Relaxed surfaces of Sb2CrO6 (C2/c)

Miller indices refer to the conventional cell with roughly a = 31.9 Å, b = 4.7 Å, c = 5.5 Å, beta = 90.5°. A slab's termination, or an adsorbate's site, needn't be the most stable one. Unless it was free, the lattice is the bulk crystal's, which may come from another functional.

A (100) slab (4 Cr, 24 O and 8 Sb atoms), relaxed in r2SCAN+U:
36
Lattice="4.7198 0 0 0 5.4949 0 0 0 30.1852" pbc="T T F"
Sb 3.625 4.074 7.715
O 2.801 2.36 8.271
O 2.071 5.012 8.369
O 0.13 3.357 9.249
O 4.495 0.429 9.271
Sb 3.56 1.961 10.021
Sb 1.192 4.803 10.086
O 2.092 0.923 10.812
O 2.609 3.619 10.806
O 4.454 2.171 11.753
O 0.296 4.915 11.821
Cr 1.184 1.035 12.579
Cr 3.536 3.768 12.557
O 2.655 5.385 13.35
O 2.069 2.638 13.352
O 0.274 1.139 14.332
O 4.442 3.881 14.333
Sb 1.18 2.74 15.093
Sb 3.54 5.488 15.093
O 2.638 1.6 15.853
O 2.085 4.342 15.853
O 4.424 0.096 16.836
O 0.291 2.843 16.833
Cr 3.543 1.713 17.628
Cr 1.176 4.446 17.607
O 2.063 0.566 18.364
O 2.625 3.31 18.432
O 4.47 1.861 19.38
O 0.268 4.558 19.374
Sb 1.168 0.678 20.099
Sb 3.519 3.52 20.164
O 2.229 2.124 20.936
O 2.585 5.052 20.914
O 0.289 0.469 21.816
O 4.279 3.12 21.914
Sb 3.455 1.407 22.47

A (31-1) slab (16 Cr, 96 O and 32 Sb atoms), relaxed in r2SCAN+U:
144
Lattice="7.2437 0 0 2.6204 16.7846 0 0 0 27.7636" pbc="T T F"
Sb 0.406 0.064 7.132
O 3.376 5.673 7.143
O 4.164 15.245 7.286
O 4.752 8.275 7.379
O 6.076 10.988 7.657
O 7.345 13.628 7.831
O 8.571 16.235 7.802
O 4.718 3.362 7.869
O 7.206 2.327 8.338
Sb 2.978 4.241 8.288
O 1.026 4.884 8.277
O 6.032 5.991 8.314
Sb 6.404 4.073 8.443
Cr 4.168 6.903 8.498
O 2.31 7.69 8.623
O 7.308 8.672 8.607
Cr 7.786 6.793 8.709
Sb 5.415 9.528 8.657
O 3.562 10.403 8.827
O 8.563 11.413 8.887
Sb 1.801 9.541 8.968
Cr 6.7 12.243 8.957
O 1.104 0.126 9.095
O 2.552 2.561 9.107
O 4.868 13.069 9.082
Sb 8.012 14.871 9.092
Cr 3.091 12.279 9.231
Sb 4.527 14.988 9.184
O 2.637 14.171 9.286
O 6.275 15.909 9.251
O 3.572 5.328 9.77
O 4.815 8.111 9.945
Sb 0.993 1.829 10.158
O 6.071 10.729 10.183
Sb 4.504 1.105 10.321
O 6.389 3.959 10.336
O 7.357 13.534 10.404
O 7.646 6.695 10.599
O 8.458 16.271 10.575
O 1.73 9.398 10.89
O 3.029 12.079 11.104
O 4.421 14.896 11.2
O 2.788 0.753 11.261
O 1.577 4.41 11.531
Sb 7.015 5.178 11.717
O 4.092 3.385 11.793
Sb 3.349 5.186 11.762
O 5.22 6.011 11.852
O 2.899 7.09 11.858
Cr 4.715 7.925 11.944
Cr 8.324 7.92 12.043
O 6.514 8.761 12.11
O 4.186 9.83 12.118
Sb 6.008 10.655 12.134
O 5.335 1.177 12.314
Sb 2.389 10.66 12.312
O 7.823 11.492 12.301
O 5.518 12.547 12.308
Cr 7.31 13.428 12.342
Cr 3.728 13.424 12.405
O 9.141 14.245 12.465
O 6.838 15.371 12.544
O 0.59 0.184 12.57
Sb 8.721 16.126 12.599
Sb 5.01 16.164 12.667
O 6.654 3.794 13.028
O 7.679 6.402 13.173
O 1.734 9.191 13.397
Sb 4.974 2.824 13.525
O 3.051 11.971 13.613
O 3.401 5.043 13.747
O 4.358 14.692 13.776
O 2.953 0.667 14.018
O 4.617 7.802 13.989
Sb 1.381 2.885 14.242
O 5.924 10.523 14.152
O 7.24 13.303 14.369
O 8.54 16.092 14.593
O 6.945 1.914 14.736
Sb 3.965 6.33 15.099
O 5.765 5.525 15.194
Sb 7.498 6.368 15.167
O 2.137 7.123 15.222
O 7.077 8.249 15.3
Cr 1.665 9.066 15.424
Cr 5.247 9.07 15.361
O 1.019 4.533 15.453
O 3.457 9.947 15.458
O 8.396 11.002 15.465
Sb 6.586 11.834 15.454
Sb 2.967 11.839 15.632
O 4.789 12.664 15.647
O 2.461 13.733 15.655
Cr 7.895 14.574 15.723
Cr 4.26 14.569 15.822
O 6.076 15.404 15.907
O 3.755 16.483 15.913
Sb 3.006 0.524 16.004
Sb 6.583 0.532 16.049
O 2.264 2.325 15.973
O 4.778 1.299 16.234
O 3.567 4.957 16.505
O 4.554 7.598 16.566
O 5.946 10.415 16.662
O 7.245 13.096 16.876
O 7.76 6.224 17.191
O 8.572 15.8 17.166
O 7.21 1.751 17.43
Sb 1.852 4.606 17.447
O 1.618 8.96 17.361
Sb 5.362 3.88 17.609
O 2.904 11.765 17.583
O 4.16 14.383 17.82
O 2.783 0.381 17.996
O 2.7 6.584 18.514
O 6.338 8.323 18.48
Cr 5.884 10.215 18.534
Sb 4.447 7.507 18.582
O 3.802 3.149 18.659
O 5.25 5.584 18.672
Sb 8.206 7.623 18.675
O 4.107 9.426 18.683
Cr 2.275 10.252 18.809
Sb 7.174 12.953 18.798
O 7.655 11.081 18.878
O 5.413 12.091 18.938
Sb 3.56 12.967 19.109
O 6.665 14.804 19.142
Cr 8.433 15.701 19.056
O 8.911 13.822 19.158
Sb 7.194 1.637 19.323
Cr 4.807 15.591 19.267
O 6.392 3.382 19.429
O 5.329 0.825 19.488
Sb 3.377 1.469 19.478
O 2.943 16.503 19.451
O 1.637 2.347 19.896
O 1.631 8.866 19.935
O 7.647 6.259 19.964
O 2.899 11.506 20.109
O 4.223 14.219 20.387
O 4.81 7.25 20.48
O 2.979 0.036 20.623
Sb 5.948 5.647 20.636

A (110) slab (12 Cr, 72 O and 24 Sb atoms, net moment 1.3 μB), relaxed in r2SCAN+U with the first 51 atoms held:
108
Lattice="5.4949 0 0 -0.0134 16.0793 0 0 0 29.2618" pbc="T T F"
O 0.454 1.473 11.349
O 2.143 3.994 11.649
Cr 1.709 9.841 11.643
O 3.201 1.405 11.809
Sb 3.49 12.324 11.947
O 3.864 6.479 12.023
O 4.891 3.905 12.253
O 0.083 8.95 12.38
O 1.117 6.391 12.617
Sb 1.36 15.191 12.583
Sb 4.739 2.039 12.807
O 1.832 11.498 12.784
O 2.831 8.859 12.993
O 3.179 13.982 13.045
Cr 1.025 4.503 13.237
O 4.579 11.415 13.346
O 5.049 0.133 13.376
Sb 2.741 7.001 13.597
O 0.902 2.586 13.848
O 0.432 13.868 13.817
Cr 4.457 9.498 13.957
O 2.302 0.019 14.148
O 2.651 5.142 14.201
O 3.649 2.503 14.409
Sb 0.743 11.962 14.386
O 4.364 7.61 14.576
Sb 4.108 14.89 14.611
O 5.398 5.051 14.814
O 0.591 10.097 14.94
Sb 1.991 1.677 15.246
O 1.617 7.522 15.171
O 2.28 12.596 15.385
O 3.338 10.007 15.545
Cr 3.772 4.16 15.55
O 5.028 12.528 15.845
Sb 5.488 6.654 15.931
O 0.454 0.781 16.018
O 2.143 3.302 16.318
Cr 1.709 9.148 16.312
O 3.201 0.712 16.477
Sb 3.49 11.631 16.616
O 3.864 5.787 16.692
O 4.891 3.212 16.922
O 0.083 8.257 17.049
O 1.117 5.698 17.286
Sb 1.36 14.498 17.252
Sb 4.739 1.346 17.476
O 1.832 10.805 17.453
O 2.831 8.166 17.662
O 3.179 13.29 17.714
Cr 1.025 3.811 17.906
O 3.35 2.282 7.012
Sb 2.215 0.634 7.301
O 5.156 4.573 7.497
O 3.521 15.302 7.598
O 1.254 7.013 7.876
Sb 4.736 2.86 8.21
O 3.03 9.477 8.285
O 5.375 1.052 8.452
O 4.741 11.775 8.581
Cr 1.017 5.28 8.668
O 0.519 14.304 8.767
Sb 2.673 7.717 8.942
O 1.001 3.343 9.17
O 2.443 0.908 9.289
Sb 4.446 15.545 9.306
Cr 4.416 10.181 9.409
O 2.755 5.82 9.508
Sb 0.629 12.63 9.698
O 3.699 3.262 9.793
O 4.439 8.24 9.866
O 5.443 5.723 10.187
O 0.657 10.719 10.273
O 1.647 8.199 10.548
O 2.32 13.14 10.55
Sb 2.012 2.342 10.559
Cr 3.774 4.85 10.914
O 3.387 10.636 10.92
O 5.041 13.182 11.204
Sb 5.488 7.344 11.28
O 4.597 10.703 18.006
O 5.078 15.515 18.047
Sb 2.739 6.294 18.243
O 0.915 1.918 18.472
O 0.427 13.192 18.504
Cr 4.421 8.795 18.586
O 2.689 4.42 18.814
O 2.366 15.411 18.817
O 3.692 1.712 19.12
Sb 0.742 11.325 19.073
O 4.4 6.884 19.156
Sb 4.123 14.246 19.306
O 5.482 4.275 19.489
O 0.563 9.369 19.592
Sb 1.857 1.008 19.939
O 1.704 6.718 19.906
Cr 3.709 3.469 20.136
O 2.268 11.805 20.146
O 3.275 9.185 20.161
O 5.006 11.723 20.518
Sb 5.356 5.902 20.563
O 0.578 0.058 20.84
Cr 1.53 8.44 20.798
O 2.327 2.543 21.001
Sb 3.471 10.795 21.334
O 3.947 4.923 21.382
O 0.138 7.442 21.638
O 1.714 9.33 22.142

A (51-1) slab (16 Cr, 96 O and 32 Sb atoms), relaxed in r2SCAN+U:
144
Lattice="7.2437 0 0 -0.4549 18.2466 0 0 0 26.9828" pbc="T T F"
O 2.296 8.646 7.182
O 0.806 5.96 7.43
O 0.711 14.433 7.473
O 5.91 11.88 7.571
O 6.704 3.218 7.678
O 5.386 0.602 7.945
O 1.085 10.957 8.012
O 3.58 16.128 7.967
O 4.696 9.405 8.213
O 6.882 8.319 8.34
Sb 6.558 10.258 8.343
Sb 6.338 13.722 8.334
Sb 2.762 10.026 8.413
Sb 2.47 14.463 8.418
O 3.323 6.586 8.531
Cr 1.474 7.415 8.454
Sb 0.151 4.678 8.683
O 5.553 5.607 8.685
Cr 5.099 7.521 8.676
O 2.044 3.86 8.785
O 0.738 1.165 9.028
Cr 6.113 2.024 9.028
O 4.272 2.869 8.999
Sb 3.797 4.755 8.972
O 6.276 16.665 9.135
Sb 4.385 17.466 9.107
O 2.964 0.098 9.28
Cr 2.501 2.017 9.253
O 3.441 11.613 9.278
Sb 0.683 17.561 9.498
O 2.106 8.865 9.779
O 0.221 13.05 9.803
O 1.552 15.795 9.753
O 0.804 6.19 9.937
O 6.782 3.544 10.218
O 6.41 10.463 10.262
O 5.487 0.648 10.508
O 5.013 7.712 10.568
O 2.768 13.759 10.807
O 4.157 16.28 10.756
O 3.694 5.003 10.88
O 2.368 2.265 11.125
O 5.213 12.789 11.207
Sb 3.461 11.967 11.25
O 1.596 11.184 11.407
Sb -0.216 12.052 11.424
O 0.632 17.761 11.396
O 3.882 10.077 11.589
O 0.257 8.359 11.745
Cr 2.055 9.24 11.683
Cr 5.708 9.262 11.689
Sb 2.536 15.49 11.737
Sb 0.748 6.466 11.88
O 2.564 7.32 11.936
O 6.166 5.653 11.999
Sb 4.378 6.512 12.02
Sb 5.943 15.683 12.011
O 4.856 2.889 12.229
Cr 6.677 3.73 12.194
O 1.236 4.597 12.205
Cr 3.043 3.744 12.297
Sb 5.286 0.988 12.443
O 7.166 1.801 12.45
Sb 1.726 1.003 12.506
O 3.511 0.177 12.568
O 0.348 13.535 12.558
O 6.385 10.761 12.773
O 4.317 14.904 12.917
O 5.601 17.448 12.987
O 5.031 8.025 13.09
O 3.732 5.245 13.35
O 3.318 12.258 13.289
O 1.962 9.487 13.636
O 2.376 2.473 13.697
O 0.663 6.706 13.896
O -0.362 15.53 13.999
O 0.922 18.074 14.069
O 6.553 3.97 14.214
O 5.346 1.196 14.428
O 2.183 14.554 14.418
O 5.772 12.93 14.536
Sb 0.408 13.743 14.543
Sb 3.968 13.728 14.48
Cr 2.651 10.987 14.689
O 4.458 10.134 14.781
Cr 6.261 11.001 14.792
O 0.838 11.843 14.757
O 3.13 7.411 15.05
Sb 1.316 8.219 14.967
O 6.771 9.078 14.988
Sb 6.539 17.294 14.974
Sb 4.946 8.265 15.106
O 5.437 6.372 15.241
Sb 2.703 17.488 15.249
Cr -0.014 5.469 15.297
Cr 3.639 5.491 15.303
O 1.812 4.655 15.397
Sb 5.91 2.679 15.562
O 4.098 3.548 15.579
O 4.607 15.217 15.59
Sb 2.234 2.764 15.736
O 0.481 1.942 15.779
O 3.326 12.467 15.861
O 2 9.728 16.106
O 2.926 0.972 16.179
O 1.082 16.697 16.23
O 0.681 7.019 16.418
O 0.207 14.083 16.478
O 6.527 4.269 16.724
O 6.156 11.188 16.768
O 4.89 8.541 17.049
O 5.473 1.681 17.183
O 3.588 5.866 17.207
O 3.687 17.183 17.232
Sb 4.556 15.417 17.488
O 2.253 3.118 17.708
Cr 3.193 12.714 17.734
O 2.73 14.633 17.706
Sb 0.854 15.513 17.878
O 6.207 16.313 17.851
Sb 1.897 9.976 18.014
O 1.422 11.862 17.987
Cr 6.824 12.708 17.958
O 4.956 13.566 17.958
O 3.651 10.871 18.201
Cr 0.595 7.21 18.31
O 0.141 9.124 18.302
Sb 5.543 10.053 18.303
Cr 4.22 7.316 18.532
O 2.372 8.145 18.455
Sb 3.225 0.269 18.568
Sb 6.38 4.473 18.643
Sb 2.932 4.705 18.573
O 6.056 6.412 18.646
Sb 6.6 1.009 18.651
O 0.998 5.326 18.773
O 4.609 3.774 18.974
O 0.308 14.129 19.041
O 1.659 16.851 19.018
O 6.234 11.514 19.308
O 7.028 2.852 19.415
O 4.984 0.298 19.512
O 4.888 8.772 19.556
O 3.398 6.085 19.804

A (11-1) slab (12 Cr, 72 O and 24 Sb atoms), relaxed in r2SCAN+U:
108
Lattice="7.2437 0 0 -1.5479 16.0046 0 0 0 26.321" pbc="T T F"
O 3.406 5.278 7.136
O 4.663 2.822 7.37
O -0.08 1.73 7.509
Sb 2.94 3.652 7.935
O 0.982 4.292 7.944
Sb 6.372 3.423 7.98
O 4.764 7.739 7.961
O 5.99 5.268 8.45
O 2.436 1.881 8.466
Cr 4.15 6.173 8.757
O 6.086 10.329 8.844
Cr 0.522 6.002 8.917
O 2.285 6.906 8.984
Sb 0.802 1.08 9.214
O 0.042 7.842 9.251
O 4.179 14.603 9.342
Sb 5.403 8.693 9.497
Sb 4.538 0.19 9.62
O 3.52 4.336 9.642
O 0.108 12.878 9.639
Sb 1.781 8.643 9.724
O 6.675 2.766 9.803
O 3.54 9.517 9.783
O 1.3 10.473 10.115
O 1.243 15.441 10.084
O 4.787 7.031 10.415
Cr -0.551 11.273 10.403
Cr 3.072 11.27 10.579
O 0.457 5.425 10.722
O 4.849 12.041 10.657
O 2.62 13.093 11.035
Sb 4.503 13.901 11.135
O 1.609 2.969 11.193
Sb 0.729 13.824 11.176
O 4.152 1.991 11.263
O 6.051 9.515 11.256
O -1.028 14.733 11.458
O 3.693 15.742 11.516
Sb -0.183 3.731 11.55
Sb 3.371 3.748 11.585
O 1.751 8.032 11.559
O 5.265 4.524 11.702
O 2.915 5.583 12.047
O 0.108 12.186 12.116
Cr 4.747 6.371 12.334
O 6.69 2.045 12.421
Cr 1.089 6.336 12.388
O 3.044 10.659 12.364
O 6.544 7.167 12.634
O 1.301 14.789 12.844
O 4.193 8.203 12.912
Sb 4.97 1.176 12.974
O 4.345 13.363 13.13
O 0.462 4.628 13.193
Sb 2.404 8.996 13.161
Sb 6.026 8.996 13.161
Sb 1.384 0.81 13.348
O 0.615 9.788 13.411
O 3.508 3.201 13.479
O 5.507 10.824 13.689
Cr 3.719 11.656 13.935
O 5.362 15.946 13.903
O 1.764 7.332 13.959
Cr 0.061 11.62 13.989
O 4.701 5.805 14.207
O 1.893 12.408 14.277
O -0.457 13.468 14.621
Sb 1.437 14.243 14.737
O 1.116 2.25 14.806
O 3.057 9.959 14.764
Sb 4.991 14.26 14.773
O 5.836 3.258 14.866
Sb 4.079 4.167 15.147
O 6 8.476 15.068
O 3.198 15.022 15.131
O 0.656 16.001 15.06
Sb 0.305 4.09 15.188
O 2.188 4.898 15.288
O 4.351 12.566 15.601
O -0.041 5.95 15.667
Cr 1.736 6.721 15.744
Cr 5.359 6.718 15.92
O 0.021 10.96 15.908
O 3.565 2.549 16.238
O 3.508 7.518 16.208
O 1.268 8.474 16.54
O 5.377 15.225 16.52
Sb 3.027 9.348 16.599
Sb 1.818 1.795 16.701
O 4.7 5.112 16.684
O 1.287 13.656 16.681
Sb -0.595 9.298 16.826
O 0.63 3.388 16.981
Sb 5.554 0.907 17.11
O 4.766 10.148 17.073
O 2.523 11.085 17.339
Cr 4.286 11.989 17.406
O 5.966 7.662 17.479
Cr 0.658 11.818 17.566
O 3.921 0.106 17.858
O -1.181 12.723 17.874
Sb 5.68 14.568 18.343
O 0.044 10.251 18.362
O 3.826 13.699 18.379
Sb 1.868 14.339 18.388
O 6.436 0.256 18.815
O 0.145 15.169 18.954
O 1.403 12.713 19.188

A (210) slab (20 Cr, 120 O and 40 Sb atoms, net moment 0.8 μB), relaxed in r2SCAN+U:
180
Lattice="5.4949 0 0 -0.0269 33.1814 0 0 0 27.5571" pbc="T T F"
O 3.79 20.768 7.242
Sb 2.05 19.223 7.793
O 5.343 22.611 8.008
O 1.366 6.634 8.17
O 1.975 0.809 8.318
Sb 0.057 0.35 8.417
Sb 0.616 29.689 8.362
O 0.414 31.66 8.445
O 0.555 18.148 8.503
O 1.24 3.381 8.611
O 3.291 18.034 8.747
Cr 3.96 21.436 8.727
O 1.587 24.946 8.746
O 3.021 9.234 8.92
Cr 1.184 5.017 9.004
O 0.577 27.342 9.063
Sb 1.455 15.45 9.236
O 2.245 20.603 9.239
O 3.877 2.915 9.405
Sb 2.693 7.441 9.403
O 3.136 14.424 9.444
Sb 0.092 23.866 9.391
O 3.157 27.085 9.403
O 4.794 11.51 9.593
O 2.121 29.787 9.623
O 2.819 5.469 9.713
O 4.975 20.351 9.745
Sb 2.271 1.973 9.846
O 4.852 29.618 9.831
Sb 4.776 18.329 9.948
O 3.784 23.014 9.878
Cr 1.55 26.377 9.862
Cr 4.436 9.78 10.209
O 5.467 5.264 10.281
O 0.44 13.977 10.294
O 5.06 16.424 10.287
O 0.505 0.966 10.393
O 4.432 7.751 10.368
O 1.103 22.725 10.58
Sb 3.415 28.617 10.593
O 0.027 25.336 10.665
Cr 3.85 4.171 10.828
Sb 0.608 12.102 10.882
O 2.263 16.282 10.941
Cr 1.102 20.762 10.859
O 3.267 0.656 10.951
O 1.599 7.634 11
Sb 3.998 14.932 11.12
O 0.641 10.134 11.157
O 0.881 18.806 11.157
O 2.165 3.284 11.328
O 2.757 25.153 11.265
O 1.805 27.685 11.41
Sb 1.532 31.37 11.493
O 3.651 18.657 11.581
Sb 2.736 23.246 11.585
Sb 5.453 6.699 11.695
O 2.297 12.499 11.731
O 3.364 9.972 11.791
O 2.694 21.304 11.873
O 4.55 27.608 11.876
O 3.198 30.12 11.931
O 4.933 3.029 11.963
Sb 4.786 1.083 12.09
O 3.884 5.661 12.208
Sb 2.015 17.675 12.338
Cr 4.376 25.664 12.291
Cr 1.697 9.076 12.413
O 4.995 12.427 12.422
O 5.423 21.112 12.429
O 5.08 32.347 12.356
O 4.371 23.695 12.596
O 0.468 29.965 12.562
O 1.129 5.487 12.712
Cr 1.06 3.48 12.978
O 0.064 8.117 12.987
Cr 3.817 20.088 12.999
Sb 0.71 28.007 13.032
Sb 3.421 11.488 13.067
O 0.537 16.634 13.078
O 0.975 1.476 13.183
O 1.603 23.517 13.196
O 2.376 32.097 13.244
O 3.261 16.565 13.4
O 0.506 26.101 13.365
O 2.813 7.872 13.512
Sb 4.246 30.861 13.523
O 2.195 19.137 13.63
O 3.699 1.331 13.782
Sb 2.731 5.946 13.81
O 1.775 10.548 13.755
Sb -0.015 22.534 13.775
O 3.267 25.942 13.916
O 2.658 4.005 14.018
Sb 1.219 14.205 14.037
O 4.956 18.968 14.19
O 2.204 28.513 14.155
O 3.088 12.974 14.297
O 3.859 21.557 14.35
O 4.507 10.413 14.362
Sb 2.059 0.389 14.494
Sb 4.762 17.058 14.528
O 4.92 28.447 14.462
O 5.409 3.803 14.588
Cr 4.385 8.42 14.621
Cr 1.65 24.978 14.553
O 4.355 6.403 14.839
O 4.996 15.101 14.981
O 1.092 21.379 14.954
Cr 3.779 2.82 15.143
O 0.043 23.962 15.117
O 0.443 32.635 15.105
O 0.372 12.716 15.166
Sb 3.449 27.396 15.218
Cr 1.089 19.404 15.261
O 1.58 6.216 15.381
Sb 0.7 10.795 15.489
O 0.52 8.852 15.606
O 2.269 14.941 15.625
O 2.111 1.905 15.744
O 0.932 17.462 15.666
O 2.772 23.766 15.674
O 3.16 32.551 15.807
Sb -0.003 5.204 15.947
Sb 2.729 21.821 15.966
O 1.815 26.413 15.968
Sb 3.941 13.671 16.059
O 3.254 8.613 16.197
O 3.674 17.377 16.156
O 2.707 19.918 16.279
O 4.831 1.748 16.38
O 4.587 26.265 16.389
Sb 1.458 30.144 16.44
O 3.83 4.254 16.527
O 2.253 11.237 16.552
O 3.2 28.789 16.611
Cr 4.363 24.307 16.688
Sb 4.844 32.971 16.665
Cr 1.592 7.708 16.79
O 5.44 19.732 16.885
Sb 2.057 16.44 16.965
O 4.365 22.347 16.964
O 4.986 10.976 17.134
O 1.054 4.107 17.192
O 5.012 31.083 17.239
Cr 1.05 2.11 17.345
O 5.466 6.624 17.303
O 0.403 28.642 17.258
Sb 0.69 26.74 17.604
Sb 3.221 9.912 17.713
O 0.574 15.494 17.694
Cr 3.919 18.683 17.697
O 1.68 22.059 17.672
O 0.49 24.721 17.804
O 0.697 0.352 17.936
O 2.607 6.416 17.967
O 3.326 15.265 17.954
O 2.31 17.985 18.145
O 2.321 30.639 18.117
Sb 2.801 4.432 18.191
O 1.584 9.019 18.152
Sb 5.368 21.2 18.158
O 3.218 24.469 18.305
Sb 4.006 29.62 18.317
O 4.891 17.749 18.519
O 2.449 2.607 18.594
Cr 4.265 6.901 18.691
O 4.301 8.68 18.836
O 3.872 20.135 18.803
Cr 1.501 23.631 18.821
O 2.176 27.036 18.804
O 4.909 26.922 19.046
Sb 5.393 11.497 19.15
O 5.158 13.408 19.099
O 3.448 11.211 19.16
Sb 4.855 15.342 19.199
O 4.182 5.074 19.349
O 0.116 22.469 19.532
Sb 3.417 25.842 19.755
O 1.679 24.296 20.305

A (31-2) slab (20 Cr, 120 O and 40 Sb atoms, net moment 2 μB), relaxed in r2SCAN+U with the first 71 atoms held:
180
Lattice="10.9225 0 0 4.7971 16.2966 0 0 0 26.8736" pbc="T T F"
O 6.395 5.03 11.23
O 8.13 12.831 11.343
O 4.823 13.915 11.287
Cr 5.691 6.914 11.375
O 6.748 0.234 11.549
O 4.968 8.762 11.503
Sb 8.253 4.392 11.556
O 13.063 12.898 11.643
Sb 2.302 1.439 11.775
O 9.91 8.828 11.798
Sb 12.429 14.738 11.79
O 0.612 0.319 11.932
O 2.326 7.812 11.852
Cr 3.996 12.226 12.012
O 10.037 3.715 12.077
O 7.252 7.88 12.156
O 4.174 3.766 12.305
Sb 6.545 9.7 12.278
O 8.916 15.634 12.251
O 5.838 11.52 12.4
Cr 9.094 7.174 12.544
O 13.976 15.685 12.479
O 7.682 2.784 12.624
O 10.764 11.588 12.704
Sb 5.991 1.664 12.781
Sb 11.584 4.662 12.766
O 3.18 10.572 12.758
O 10.95 6.502 12.913
O 1.546 2.87 13.007
Sb 4.837 15.008 13
O 8.122 10.638 13.053
O 4.961 6.569 13.213
Cr 7.399 12.487 13.181
O 8.267 5.485 13.269
O 6.696 14.37 13.326
Sb 9.967 9.959 13.437
O 2.316 5.547 13.548
O 11.666 14.432 13.605
Cr 12.534 7.431 13.692
O 4.051 13.348 13.66
O 11.812 9.279 13.82
O 2.668 0.751 13.866
Sb 4.174 4.909 13.873
O 8.984 13.415 13.96
Sb 9.145 1.957 14.092
O 5.831 9.345 14.115
Sb 8.35 15.255 14.107
O 7.455 0.837 14.25
O 9.17 8.329 14.169
Cr 10.839 12.743 14.33
O 5.958 4.233 14.394
O 3.173 8.397 14.474
O 11.017 4.283 14.623
Sb 13.389 10.217 14.596
O 4.837 16.151 14.568
O 12.682 12.037 14.717
O 9.897 16.202 14.797
O 3.602 3.301 14.941
Cr 5.015 7.692 14.861
O 6.685 12.105 15.022
Sb 1.912 2.181 15.099
Sb 7.505 5.179 15.084
O 10.024 11.089 15.076
O 6.871 7.019 15.231
O 8.389 3.387 15.325
Sb 11.68 15.526 15.318
O 4.043 11.155 15.371
O 11.804 7.086 15.531
Cr 14.243 13.004 15.499
O 4.188 6.002 15.586
O 13.539 14.887 15.643
O 9.468 3.479 6.389
Sb 10.82 1.985 6.614
O 12.826 14.845 6.915
O 6.924 7.731 7.238
O 1.295 2.959 7.498
O 8.044 10.61 8.073
Sb 8.961 3.758 8.235
O 8.265 5.566 8.165
Cr 6.456 6.192 8.203
O 9.701 1.879 8.302
O 5.33 9.863 8.252
Sb 13.05 13.904 8.439
O 2.192 5.586 8.587
Sb 7.081 9.062 8.628
O 4.028 13.348 8.627
O 5.685 4.491 8.662
Cr 4.768 11.433 8.778
O 10.519 4.645 8.948
O 12.196 12.35 9.016
O 8.928 13.359 9.008
O 4.77 15.951 9.049
O 9.096 8.284 9.08
Sb 1.533 3.927 9.203
Cr 9.76 6.487 9.195
O 6.282 12.515 9.156
O 3.03 8.337 9.456
Sb 6.373 0.817 9.563
O 6.426 7.372 9.624
Cr 8.138 11.75 9.622
Sb 5.604 14.294 9.558
O 9.634 16.018 9.563
O 3.265 3.149 9.674
O 11.343 7.443 9.713
O 8.212 3.271 9.942
O 12.915 15.207 9.894
Sb 10.57 9.216 10.017
O 9.954 11.033 10.025
O 7.129 15.258 10.137
O 0.874 2.265 10.214
Cr 2.312 6.707 10.162
Sb 10.191 1.047 10.298
Sb 4.782 4.15 10.352
O 7.222 10.06 10.435
O 3.885 11.114 10.401
O 4.131 5.989 10.584
Sb 8.927 14.473 10.572
O 5.631 2.325 10.726
O 12.187 10.152 10.674
Cr 11.494 12.007 10.82
O 9.027 6.074 10.886
O 12.356 4.948 10.972
Sb 3.125 9.38 11.046
O 10.809 13.855 11.064
Sb 5.882 10.502 15.737
O 9.135 6.065 15.792
O 7.57 14.958 15.926
Cr 8.455 7.895 16.032
O 10.917 13.839 16.014
O 9.503 1.291 16.18
O 7.711 9.781 16.233
Sb 11.009 5.439 16.286
O 4.893 13.931 16.302
O 5.089 8.849 16.475
O 12.717 9.88 16.454
Sb 15.132 15.778 16.491
Sb 4.933 2.596 16.566
O 3.334 1.343 16.688
O 1.881 4.659 16.738
Cr 6.728 13.28 16.681
Sb 9.352 10.695 16.825
O 6.905 0.348 16.934
O 9.99 8.896 16.852
O 7.045 4.716 16.997
O 8.587 12.464 17.202
O 0.909 0.414 17.294
Sb 8.741 2.833 17.313
O 10.287 3.913 17.32
Sb 3.395 5.65 17.307
Cr 11.829 8.131 17.257
O 13.587 12.597 17.321
O 5.944 11.562 17.449
O 2.758 7.426 17.722
Cr 10.196 13.449 17.71
Sb 7.483 16.001 17.702
O 4.238 3.99 17.82
O 7.857 7.52 17.836
O 10.833 11.623 17.756
O 11.024 6.549 17.864
O 9.418 15.26 17.956
O 14.062 15.363 18.116
O 5.014 6.575 18.231
Cr 4.416 8.46 18.202
Sb 12.729 10.874 18.199
O 6.853 14.3 18.287
Sb 6.921 6.04 18.45
O 5.436 1.735 18.577
O 3.685 10.271 18.584
Sb 10.989 16.155 18.654
O 11.948 9.282 18.839
Cr 13.653 13.668 18.78
O 11.692 14.365 18.784
O 5.84 9.162 19.21
Sb 5.406 11.036 19.324
O 2.927 0.637 19.415
O 12.735 12.242 19.562
O 4.071 13.455 19.571
O 7.113 5.091 19.974
Sb 4.336 1.645 20.265
O 5.687 0.16 20.5
